Relaxed crystal structures

CdFeI4 (I-4), relaxed in r2SCAN+U+rVV10:
{"group": "I-4", "cell": {"a": 6.209, "c": 12.184}, "sites": [["Cd", "2a", 0, 0, 0], ["Fe", "2c", 0, 0.5, 0.25], ["I", "8g", 0.2356, 0.2339, 0.3719]]}

CsFeI4 (I-4), relaxed in r2SCAN+U+rVV10:
{"group": "I-4", "cell": {"a": 9.186, "c": 6.062}, "sites": [["Fe", "2a", 0, 0, 0], ["Cs", "2c", 0, 0.5, 0.25], ["I", "8g", 0.2022, 0.1091, 0.2381]]}

HgFeI4 (I-4), relaxed in r2SCAN+U+rVV10:
{"group": "I-4", "cell": {"a": 6.192, "c": 12.167}, "sites": [["Hg", "2a", 0, 0, 0], ["Fe", "2c", 0, 0.5, 0.25], ["I", "8g", 0.2338, 0.2303, 0.371]]}

FeNbI6 (C2), relaxed in r2SCAN+U+rVV10:
{"group": "C2", "cell": {"a": 6.959, "b": 12.43, "c": 6.688, "beta": 90.7}, "sites": [["Fe", "2a", 0, 0, 0], ["Nb", "2a", 0, 0.3238, 0], ["I", "4c", 0.156, 0.1657, 0.7584], ["I", "4c", 0.1723, 0.4896, 0.7601], ["I", "4c", 0.1783, 0.8353, 0.7552]]}

FeI3 (C2/m), relaxed in r2SCAN+U+rVV10:
{"group": "C2/m", "cell": {"a": 5.965, "b": 17.964, "c": 5.96, "beta": 89.28}, "sites": [["Fe", "4g", 0, 0.0941, 0], ["I", "4i", 0.2405, 0, 0.2397], ["I", "8j", 0.2526, 0.1665, 0.7454]]}
